Relaxed structures: P21/c Ca3WO6(010) on Fddd Sc2Se3(001)

2 cells of Ca3WO6(010) on 2 of Sc2Se3(001), with [101] along [100]; the film is strained by −1.7% and −3.5% in the plane and +1.9% along its normal. The learned potential PET-MAD placed the film on the substrate, for up to three pairs of terminations. DFT then relaxed up to 6 Å on each side of the interface, with the rest of the substrate held and the rest of the film rigid, and the same atoms of each slab alone.

The interface (42 Ca, 84 O, 32 Sc, 48 Se and 14 W atoms), relaxed in r2SCAN+rVV10:
220
Lattice="-4.448 6.2713 0 -8.8421 -6.2713 0 0 0 56" pbc="T T F"
Se -8.993 -1.657 6.707
Se -2.348 -1.657 6.707
Se -10.946 1.654 6.709
Se -4.301 1.654 6.709
Sc -4.424 -3.13 7.08
Sc -2.227 3.141 7.08
Sc -7.746 -3.133 8.565
Sc -9.968 0.005 8.575
Sc -3.323 0.005 8.575
Sc -5.549 3.138 8.565
Se -12.201 -1.516 8.717
Se -5.556 -1.516 8.717
Se -7.738 1.521 8.715
Se -1.093 1.521 8.715
Se -6.617 -4.666 10.525
Se -8.868 -1.605 10.525
Se -4.42 1.606 10.525
Se -6.671 4.666 10.525
Sc -4.422 -3.135 10.618
Sc -2.225 3.136 10.618
Se -9.957 -4.668 12.497
Sc -7.744 -3.136 12.473
Se -5.53 -1.603 12.497
Se -7.76 1.603 12.497
Sc -5.547 3.136 12.473
Se -3.333 4.668 12.497
Se -6.643 -4.688 14.383
Sc -4.421 -3.136 14.411
Se -8.845 -1.583 14.383
Sc -6.645 0 14.356
Sc 0 0 14.356
Se -4.446 1.583 14.383
Sc -2.224 3.136 14.411
Se -6.648 4.688 14.383
Se -9.921 -4.718 16.27
Sc -7.744 -3.136 16.294
Se -5.566 -1.554 16.27
Se -7.724 1.554 16.27
Sc -5.547 3.136 16.294
Se -3.369 4.718 16.27
Se -6.664 -4.689 18.248
Se -8.823 -1.582 18.248
Sc -6.645 0 18.224
Sc 0 0 18.224
Se -4.467 1.582 18.248
Se -6.626 4.689 18.248
Se -5.544 -1.552 20.134
Sc -9.968 0 20.107
Sc -3.323 0 20.107
Se -7.746 1.552 20.134
Se -1.101 1.552 20.134
Se -3.347 4.719 20.134
Sc -7.744 -3.136 20.162
Sc -5.547 3.136 20.162
Se -8.858 -1.532 22.021
Se -2.213 -1.532 22.021
Sc -6.645 0 22.044
Sc 0 0 22.044
Se -11.077 1.532 22.021
Se -4.432 1.532 22.021
Se -12.196 -1.526 23.977
Se -5.532 -1.542 23.976
Sc -9.979 -0.014 23.969
Sc -3.358 0.003 23.982
Se -7.773 1.508 23.988
Se -1.178 1.55 23.954
Se -6.667 -4.691 25.804
Sc -0.064 0.029 25.848
Sc -8.877 3.105 25.83
Sc -2.283 3.144 25.837
Se -8.924 -1.558 25.934
Sc -6.666 -0.033 25.905
Se -4.497 1.619 25.869
Se -2.29 -1.514 25.956
Se -5.462 -1.62 27.684
Se -1.192 1.611 27.662
Se -7.845 1.49 27.793
Se -3.397 4.741 27.773
Sc -10.149 0.11 27.919
Sc -3.46 0.163 28.041
Ca -7.837 -2.956 28.629
Ca -5.751 3.389 28.582
O -11 1.389 29.109
O -2.463 -0.769 29.41
O -4.541 1.328 29.449
O -9.341 -1.258 29.454
Ca -8.328 -5.891 30.152
O -9.31 -3.752 30.436
O -5.868 -0.754 30.45
O -6.621 2.68 30.502
Ca -3.941 -1.989 30.633
Ca -9.44 1.053 30.793
W -10.179 -2.178 30.938
W -5.868 0.977 30.873
Ca -2.512 0.996 31.038
O -11.016 -0.483 31.205
O -2.917 3.27 31.222
O -7.438 0.721 31.858
O -9.251 2.826 32.067
O -4.915 5.928 32.068
O -4.758 1.182 32.283
O -9.434 -2.004 32.566
O -3.028 -1.074 32.572
O -7.371 -4.282 32.697
O -2.048 1.343 33.292
Ca -7.255 2.694 33.297
O -6.319 -1.723 33.366
Ca -11.553 -0.267 33.392
W -5.958 -3.502 33.609
W -1.512 -0.492 33.608
Ca -3.677 2.776 33.584
Ca -8.07 -0.496 33.67
O -9.749 0.921 33.914
O -5.486 3.976 33.957
Ca -9.12 -3.71 34.081
Ca -4.661 -0.419 34.115
O -8.897 -6.132 34.701
O -4.421 -2.996 34.723
O -11.448 -2.057 34.987
O -6.965 1.059 34.976
O -6.977 -3.643 35.261
O -2.556 -0.507 35.261
O -8.855 -1.443 35.575
O -4.434 1.693 35.575
Ca -9.165 1.153 36.205
Ca -4.743 4.288 36.205
O -9.878 -3.831 36.266
O -5.457 -0.695 36.266
Ca -8.136 -5.152 36.599
W -10.36 -2.015 36.601
Ca -3.715 -2.016 36.599
W -5.939 1.121 36.601
O -10.838 -0.199 36.932
O -6.417 2.936 36.932
Ca -7.133 -2.046 36.993
Ca -2.712 1.09 36.993
O -7.443 0.55 37.628
O -3.022 3.686 37.628
O -9.323 2.747 37.937
O -4.902 5.883 37.937
O -9.311 -1.955 38.225
O -4.89 1.18 38.225
O -7.43 -4.157 38.532
O -3.009 -1.021 38.532
O -6.403 -1.767 39.225
Ca -11.568 -0.478 39.167
O -1.982 1.368 39.225
Ca -7.147 2.658 39.167
W -5.925 -3.584 39.559
Ca -8.15 -0.449 39.561
W -1.504 -0.448 39.559
Ca -3.729 2.686 39.561
O -9.893 0.872 39.895
O -5.472 4.007 39.895
Ca -9.152 -3.551 39.955
Ca -4.731 -0.415 39.955
O -8.843 -6.15 40.588
O -4.422 -3.014 40.588
O -11.409 -2.077 40.897
O -6.988 1.059 40.897
O -6.977 -3.643 41.182
O -2.556 -0.507 41.182
O -8.855 -1.443 41.496
O -4.434 1.693 41.496
Ca -9.165 1.153 42.126
Ca -4.743 4.288 42.126
O -9.878 -3.831 42.187
O -5.457 -0.695 42.187
Ca -8.136 -5.152 42.52
W -10.36 -2.015 42.522
Ca -3.715 -2.016 42.52
W -5.939 1.121 42.522
Ca -7.133 -2.046 42.915
O -10.838 -0.199 42.853
Ca -2.712 1.09 42.915
O -6.417 2.936 42.853
O -7.443 0.55 43.549
O -3.022 3.686 43.549
O -9.323 2.747 43.858
O -4.902 5.883 43.858
O -9.311 -1.955 44.146
O -4.89 1.18 44.146
O -7.407 -4.151 44.418
O -2.986 -1.015 44.418
Ca -11.609 -0.374 45.025
Ca -7.188 2.762 45.025
O -6.42 -1.744 45.195
O -1.999 1.392 45.195
Ca -8.224 -0.458 45.441
Ca -3.803 2.678 45.441
W -5.917 -3.566 45.517
W -1.496 -0.43 45.517
Ca -9.073 -3.625 45.881
Ca -4.652 -0.49 45.881
O -9.899 0.893 45.858
O -5.478 4.029 45.858
O -8.852 -6.071 46.543
O -4.431 -2.936 46.543
O -11.381 -2.07 46.61
O -6.96 1.065 46.61
O -7.035 -3.683 47.035
O -2.614 -0.547 47.035
O -8.89 -1.353 47.446
O -4.469 1.783 47.446
W -10.537 -1.986 48.204
W -6.116 1.15 48.204
Ca -9.36 1.181 48.199
Ca -4.939 4.316 48.199
O -9.561 -3.587 48.417
O -5.14 -0.451 48.417
Ca -6.977 -1.979 48.666
Ca -2.556 1.156 48.666
Ca -8.172 -5.288 48.779
Ca -3.751 -2.152 48.779
O -10.812 -0.359 48.987
O -6.391 2.777 48.987
O -7.417 0.334 49.201
O -2.996 3.469 49.201
O -5.449 -3.337 49.373
O -1.028 -0.201 49.373

The strained slab of P21/c Ca3WO6(010) alone (42 Ca, 84 O and 14 W atoms), relaxed in r2SCAN+rVV10:
140
Lattice="-4.448 6.2713 0 -8.8421 -6.2713 0 0 0 33.6" pbc="T T F"
O -6.598 -3.921 6.993
O -2.002 -0.625 7.05
O -4.565 1.891 7.16
O -8.946 -1.22 7.258
O -10.034 -3.667 7.368
O -5.608 -0.557 7.412
Ca -8.297 -5.1 7.535
Ca -3.707 -1.819 7.6
Ca -9.467 1.077 7.689
Ca -4.936 4.22 7.682
O -11.352 -0.549 7.78
O -6.803 2.73 7.959
Ca -7.021 -2.159 8.169
W -10.308 -2.051 8.155
W -5.868 1.089 8.167
Ca -2.655 1.106 8.225
O -7.519 0.537 8.962
O -3.089 3.558 8.967
O -4.961 -3.47 9.303
O -4.916 5.891 9.37
O -4.984 1.154 9.737
O -7.55 -4.245 9.828
O -9.527 -1.912 9.791
O -3.106 -1.097 9.823
O -6.533 -1.797 10.518
Ca -11.746 -0.428 10.522
O -2.076 1.331 10.533
Ca -7.355 2.729 10.46
W -6.057 -3.607 10.848
W -1.61 -0.487 10.862
Ca -8.188 -0.437 10.93
Ca -3.767 2.679 10.956
O -9.984 0.852 11.162
O -5.582 3.959 11.186
Ca -9.226 -3.649 11.343
Ca -4.797 -0.543 11.343
O -4.566 -3.006 11.927
O -0.131 0.096 11.966
O -11.545 -2.067 12.246
O -7.122 1.078 12.242
O -7.094 -3.663 12.513
O -2.673 -0.527 12.513
O -8.972 -1.463 12.827
O -4.551 1.673 12.827
O -9.995 -3.851 13.518
O -5.574 -0.715 13.518
Ca -9.282 1.133 13.457
Ca -4.861 4.268 13.457
Ca -8.253 -5.171 13.851
W -10.477 -2.035 13.853
Ca -3.832 -2.036 13.851
W -6.056 1.101 13.853
Ca -7.25 -2.066 14.246
O -10.956 -0.219 14.184
Ca -2.829 1.07 14.246
O -6.534 2.916 14.184
O -7.56 0.53 14.88
O -3.139 3.666 14.88
O -9.44 2.727 15.189
O -5.019 5.863 15.189
O -9.428 -1.975 15.477
O -5.007 1.16 15.477
O -7.547 -4.177 15.785
O -3.126 -1.041 15.785
Ca -11.685 -0.498 16.419
Ca -7.264 2.638 16.419
O -6.52 -1.787 16.478
O -2.099 1.348 16.478
W -6.042 -3.604 16.811
Ca -8.267 -0.47 16.813
W -1.621 -0.468 16.811
Ca -3.846 2.666 16.813
O -10.01 0.852 17.148
O -5.589 3.987 17.148
Ca -9.269 -3.571 17.207
Ca -4.848 -0.435 17.207
O -4.539 -3.034 17.84
O -0.118 0.102 17.84
O -11.526 -2.097 18.149
O -7.105 1.039 18.149
O -7.094 -3.663 18.434
O -2.673 -0.527 18.434
O -8.972 -1.463 18.748
O -4.551 1.673 18.748
O -9.995 -3.851 19.439
O -5.574 -0.715 19.439
Ca -9.282 1.133 19.378
Ca -4.861 4.268 19.378
Ca -8.253 -5.171 19.772
W -10.477 -2.035 19.774
Ca -3.832 -2.036 19.772
W -6.056 1.101 19.774
O -10.956 -0.219 20.105
O -6.534 2.916 20.105
Ca -7.25 -2.066 20.167
Ca -2.829 1.07 20.167
O -7.56 0.53 20.802
O -3.139 3.666 20.802
O -9.44 2.727 21.11
O -5.019 5.863 21.11
O -9.428 -1.975 21.398
O -5.007 1.16 21.398
O -7.524 -4.171 21.67
O -3.103 -1.035 21.67
Ca -11.726 -0.394 22.277
Ca -7.305 2.742 22.277
O -6.537 -1.764 22.448
O -2.116 1.372 22.448
Ca -8.341 -0.478 22.693
Ca -3.92 2.658 22.693
W -6.034 -3.586 22.77
W -1.613 -0.45 22.77
Ca -9.19 -3.645 23.133
Ca -4.769 -0.51 23.133
O -10.016 0.873 23.11
O -5.595 4.009 23.11
O -4.548 -2.956 23.795
O -0.127 0.18 23.795
O -11.498 -2.09 23.862
O -7.077 1.045 23.862
O -7.152 -3.703 24.287
O -2.731 -0.567 24.287
O -9.007 -1.373 24.698
O -4.586 1.763 24.698
W -10.654 -2.006 25.456
W -6.233 1.13 25.456
Ca -9.477 1.161 25.451
Ca -5.056 4.296 25.451
O -9.678 -3.607 25.669
O -5.257 -0.471 25.669
Ca -7.094 -1.999 25.918
Ca -2.673 1.136 25.918
Ca -8.289 -5.308 26.032
Ca -3.868 -2.172 26.032
O -10.929 -0.379 26.239
O -6.508 2.757 26.239
O -7.534 0.313 26.453
O -3.113 3.449 26.453
O -5.566 -3.357 26.625
O -1.145 -0.221 26.625

The interface (42 Ca, 84 O, 32 Sc, 48 Se and 14 W atoms), relaxed in r2SCAN+rVV10:
220
Lattice="-4.448 6.2713 0 -8.8421 -6.2713 0 0 0 57.6" pbc="T T F"
Se -8.993 -1.657 7.218
Se -2.348 -1.657 7.218
Se -10.946 1.654 7.221
Se -4.301 1.654 7.221
Sc -4.424 -3.13 7.592
Sc -2.227 3.141 7.592
Sc -7.746 -3.133 9.077
Sc -9.968 0.005 9.087
Sc -3.323 0.005 9.087
Sc -5.549 3.138 9.077
Se -12.201 -1.516 9.229
Se -5.556 -1.516 9.229
Se -7.738 1.521 9.226
Se -1.093 1.521 9.226
Se -6.617 -4.666 11.037
Se -8.868 -1.605 11.036
Se -4.42 1.606 11.037
Se -6.671 4.666 11.036
Sc -4.422 -3.135 11.129
Sc -2.225 3.136 11.129
Se -9.957 -4.668 13.008
Sc -7.744 -3.136 12.985
Se -5.53 -1.603 13.008
Se -7.76 1.603 13.008
Sc -5.547 3.136 12.985
Se -3.333 4.668 13.008
Se -6.643 -4.688 14.895
Sc -4.421 -3.136 14.922
Se -8.845 -1.583 14.895
Sc -6.645 0 14.868
Sc 0 0 14.868
Se -4.446 1.583 14.895
Sc -2.224 3.136 14.922
Se -6.648 4.688 14.895
Se -9.921 -4.718 16.782
Sc -7.744 -3.136 16.805
Se -5.566 -1.554 16.782
Se -7.724 1.554 16.782
Sc -5.547 3.136 16.805
Se -3.369 4.718 16.782
Sc -6.645 0 18.736
Sc 0 0 18.736
Se -6.664 -4.689 18.759
Se -8.823 -1.582 18.759
Se -4.467 1.582 18.759
Se -6.626 4.689 18.759
Se -5.544 -1.552 20.646
Sc -9.968 0 20.619
Sc -3.323 0 20.619
Se -7.746 1.552 20.646
Se -1.101 1.552 20.646
Se -3.347 4.719 20.646
Sc -7.744 -3.136 20.673
Sc -5.547 3.136 20.673
Se -8.858 -1.532 22.533
Se -2.213 -1.532 22.533
Se -11.077 1.532 22.533
Se -4.432 1.532 22.533
Sc -6.645 0 22.556
Sc 0 0 22.556
Sc -3.326 0.003 24.436
Se -12.168 -1.526 24.5
Se -5.51 -1.548 24.493
Sc -9.956 -0.006 24.506
Se -7.784 1.55 24.483
Se -1.095 1.508 24.51
Se -6.58 4.568 26.242
Se -6.691 -4.6 26.305
Sc -11.026 -3.094 26.342
Sc -13.242 -0.017 26.431
Sc -6.67 -0.005 26.374
Se -4.383 1.529 26.402
Sc -8.872 3.078 26.403
Se -8.952 -1.425 26.54
Sc -3.188 -0.236 28.017
Se -1.265 1.582 28.229
Se -12.018 -1.592 28.296
Se -5.532 -1.481 28.268
Se -7.765 1.481 28.262
Sc -10.272 0.423 28.485
O -6.843 -4.403 29.618
O -2.736 -0.798 29.874
O -8.769 2.767 30.518
O -4.397 5.927 30.455
O -9.807 0.139 30.62
Ca -8.938 -4.422 30.834
O -5.364 3.447 30.88
Ca -4.626 -1.33 31.037
Ca -8.08 -1.107 31.044
Ca -3.636 1.993 31.026
W -10.261 2 31.187
W -5.852 5.216 31.244
O -6.511 -2.526 31.514
Ca -11.515 -1.034 31.675
O -1.911 0.82 31.685
Ca -7.007 2.153 31.674
O -7.29 -4.939 32.29
O -9.321 -2.561 32.387
O -2.904 -1.702 32.383
O -4.91 0.604 32.389
O -9.295 2.003 32.902
O -4.9 5.26 32.945
O -7.387 -0.118 32.98
O -2.996 3.071 33.002
Ca -7.114 -2.8 33.71
Ca -2.637 0.35 33.743
O -10.816 -0.88 33.851
O -6.398 2.241 33.87
W -10.343 -2.703 34.086
W -5.912 0.427 34.098
Ca -12.547 0.435 34.183
Ca -8.145 3.534 34.187
O -9.834 -4.483 34.433
O -5.441 -1.387 34.379
Ca -9.105 0.411 34.512
Ca -4.706 3.597 34.501
O -8.815 -2.101 35.073
O -4.395 0.981 35.092
O -6.987 -4.326 35.489
O -2.571 -1.219 35.497
O -6.967 0.341 35.73
O -2.546 3.476 35.73
O -8.845 2.54 36.044
O -4.424 5.676 36.044
Ca -9.128 -4.271 36.674
Ca -4.707 -1.135 36.674
O -9.868 0.153 36.735
O -5.447 3.288 36.735
Ca -8.126 -1.168 37.068
W -10.35 1.968 37.07
Ca -3.705 1.967 37.068
W -5.929 5.104 37.07
O -6.38 -2.487 37.401
O -1.96 0.648 37.401
Ca -11.544 -1.198 37.463
Ca -7.123 1.938 37.463
O -7.406 -4.874 38.097
O -2.985 -1.738 38.097
O -9.286 -2.676 38.406
O -4.865 0.459 38.406
O -9.301 2.028 38.694
O -4.88 5.164 38.694
O -7.42 -0.173 39.002
O -2.999 2.962 39.002
Ca -7.11 -2.766 39.636
Ca -2.689 0.37 39.636
O -10.815 -0.92 39.695
O -6.393 2.216 39.695
W -10.337 -2.736 40.028
Ca -12.561 0.398 40.03
W -5.916 0.4 40.028
Ca -8.14 3.534 40.03
O -9.856 -4.552 40.364
O -5.435 -1.416 40.364
Ca -9.142 0.432 40.424
Ca -4.721 3.568 40.424
O -8.833 -2.167 41.058
O -4.412 0.969 41.058
O -6.951 -4.365 41.366
O -2.53 -1.229 41.366
O -6.967 0.341 41.652
O -2.546 3.476 41.652
O -8.845 2.54 41.965
O -4.424 5.676 41.965
Ca -9.128 -4.271 42.595
Ca -4.707 -1.135 42.595
O -9.868 0.153 42.657
O -5.447 3.288 42.657
Ca -8.126 -1.168 42.989
W -10.35 1.968 42.991
Ca -3.705 1.967 42.989
W -5.929 5.104 42.991
O -6.38 -2.487 43.322
O -1.96 0.648 43.322
Ca -11.544 -1.198 43.384
Ca -7.123 1.938 43.384
O -7.406 -4.874 44.019
O -2.985 -1.738 44.019
O -9.286 -2.676 44.327
O -4.865 0.459 44.327
O -9.301 2.028 44.615
O -4.88 5.164 44.615
O -7.452 -0.143 44.983
O -3.031 2.993 44.983
Ca -7.083 -2.868 45.584
O -10.783 -0.929 45.626
Ca -2.663 0.268 45.584
O -6.362 2.206 45.626
W -10.337 -2.743 45.938
Ca -12.553 0.377 45.891
W -5.916 0.393 45.938
Ca -8.132 3.512 45.891
O -9.883 -4.578 46.212
O -5.462 -1.442 46.212
Ca -9.255 0.555 46.422
Ca -4.834 3.69 46.422
O -8.786 -2.265 47.008
O -4.365 0.871 47.008
O -6.899 -4.509 47.251
O -2.478 -1.373 47.251
O -11.28 -2.774 47.666
O -6.859 0.361 47.666
O -8.921 2.582 47.794
O -4.5 5.717 47.794
Ca -9.022 -4.493 48.324
Ca -4.601 -1.358 48.324
O -9.764 0.086 48.624
O -5.343 3.222 48.624
Ca -7.995 -1.171 48.749
Ca -3.574 1.964 48.749
Ca -11.65 -0.898 49.139
W -10.322 1.975 49.102
Ca -7.229 2.238 49.139
W -5.901 5.11 49.102
O -6.338 -2.485 49.313
O -1.917 0.651 49.313
O -7.413 -4.959 49.84
O -2.992 -1.823 49.84
O -9.08 1.841 50.381
O -4.659 4.977 50.381

The strained slab of P21/c Ca3WO6(010) alone (42 Ca, 84 O and 14 W atoms), relaxed in r2SCAN+rVV10:
140
Lattice="-4.448 6.2713 0 -8.8421 -6.2713 0 0 0 34.56" pbc="T T F"
O -7.122 -4.178 6.947
O -2.701 -1.043 6.947
O -8.804 2.624 7.491
O -4.382 5.76 7.491
O -9.88 0.143 8.031
O -5.458 3.279 8.031
Ca -8.994 -4.553 8.16
Ca -4.572 -1.418 8.16
W -10.339 1.955 8.236
W -5.918 5.091 8.236
Ca -8.206 -1.173 8.528
Ca -3.785 1.962 8.528
O -6.441 -2.421 8.713
O -2.02 0.715 8.713
Ca -11.603 -1.017 8.977
Ca -7.182 2.119 8.977
O -7.312 -4.916 9.525
O -2.891 -1.781 9.525
O -9.364 -2.681 9.628
O -4.942 0.454 9.628
O -9.321 2.159 10.076
O -4.9 5.294 10.076
O -7.432 -0.084 10.292
O -3.011 3.051 10.292
Ca -6.981 -2.886 10.892
Ca -2.559 0.25 10.892
O -10.78 -0.901 11.103
O -6.358 2.235 11.103
W -10.313 -2.729 11.369
Ca -12.547 0.417 11.414
W -5.892 0.407 11.369
Ca -8.126 3.552 11.414
O -9.859 -4.537 11.678
O -5.438 -1.401 11.678
Ca -9.136 0.508 11.72
Ca -4.715 3.643 11.72
O -8.771 -2.178 12.307
O -4.35 0.957 12.307
O -6.951 -4.364 12.726
O -2.53 -1.228 12.726
O -6.945 0.334 12.976
O -2.524 3.47 12.976
O -8.823 2.533 13.289
O -4.402 5.669 13.289
Ca -9.106 -4.278 13.919
Ca -4.685 -1.142 13.919
O -9.847 0.146 13.98
O -5.426 3.281 13.98
Ca -8.104 -1.175 14.313
W -10.329 1.962 14.315
Ca -3.683 1.96 14.313
W -5.908 5.097 14.315
O -6.359 -2.494 14.646
O -1.938 0.642 14.646
Ca -11.523 -1.205 14.708
Ca -7.102 1.931 14.708
O -7.385 -4.881 15.343
O -2.964 -1.745 15.343
O -9.264 -2.683 15.651
O -4.843 0.452 15.651
O -9.28 2.021 15.939
O -4.859 5.157 15.939
O -7.398 -0.18 16.247
O -2.977 2.955 16.247
Ca -7.088 -2.773 16.881
O -10.793 -0.927 16.94
Ca -2.667 0.363 16.881
O -6.372 2.209 16.94
W -10.315 -2.743 17.273
Ca -12.54 0.391 17.275
W -5.894 0.393 17.273
Ca -8.119 3.527 17.275
O -9.834 -4.559 17.61
O -5.413 -1.423 17.61
Ca -9.12 0.426 17.669
Ca -4.699 3.561 17.669
O -8.812 -2.173 18.303
O -4.39 0.962 18.303
O -6.929 -4.372 18.611
O -2.508 -1.236 18.611
O -6.945 0.334 18.897
O -2.524 3.47 18.897
O -8.823 2.533 19.21
O -4.402 5.669 19.21
Ca -9.106 -4.278 19.84
Ca -4.685 -1.142 19.84
O -9.847 0.146 19.902
O -5.426 3.281 19.902
Ca -8.104 -1.175 20.234
W -10.329 1.962 20.236
Ca -3.683 1.96 20.234
W -5.908 5.097 20.236
O -6.359 -2.494 20.567
Ca -11.523 -1.205 20.629
O -1.938 0.642 20.567
Ca -7.102 1.931 20.629
O -7.385 -4.881 21.264
O -2.964 -1.745 21.264
O -9.264 -2.683 21.572
O -4.843 0.452 21.572
O -9.28 2.021 21.86
O -4.859 5.157 21.86
O -7.43 -0.15 22.228
O -3.009 2.986 22.228
Ca -7.062 -2.874 22.829
Ca -2.641 0.261 22.829
O -10.761 -0.936 22.871
O -6.34 2.199 22.871
Ca -12.532 0.37 23.136
Ca -8.111 3.505 23.136
W -10.316 -2.75 23.183
W -5.895 0.386 23.183
O -9.861 -4.585 23.457
O -5.44 -1.449 23.457
Ca -9.233 0.548 23.667
Ca -4.812 3.683 23.667
O -8.764 -2.272 24.253
O -4.343 0.864 24.253
O -6.877 -4.516 24.496
O -2.456 -1.38 24.496
O -11.258 -2.781 24.911
O -6.837 0.355 24.911
O -8.9 2.575 25.039
O -4.479 5.71 25.039
Ca -9.001 -4.5 25.569
Ca -4.58 -1.365 25.569
O -9.742 0.079 25.869
O -5.321 3.215 25.869
Ca -7.973 -1.178 25.994
Ca -3.552 1.958 25.994
W -10.3 1.968 26.347
W -5.879 5.104 26.347
Ca -11.628 -0.905 26.384
Ca -7.207 2.231 26.384
O -6.316 -2.492 26.558
O -1.895 0.644 26.558
O -7.391 -4.966 27.085
O -2.97 -1.83 27.085
O -9.059 1.834 27.626
O -4.638 4.97 27.626
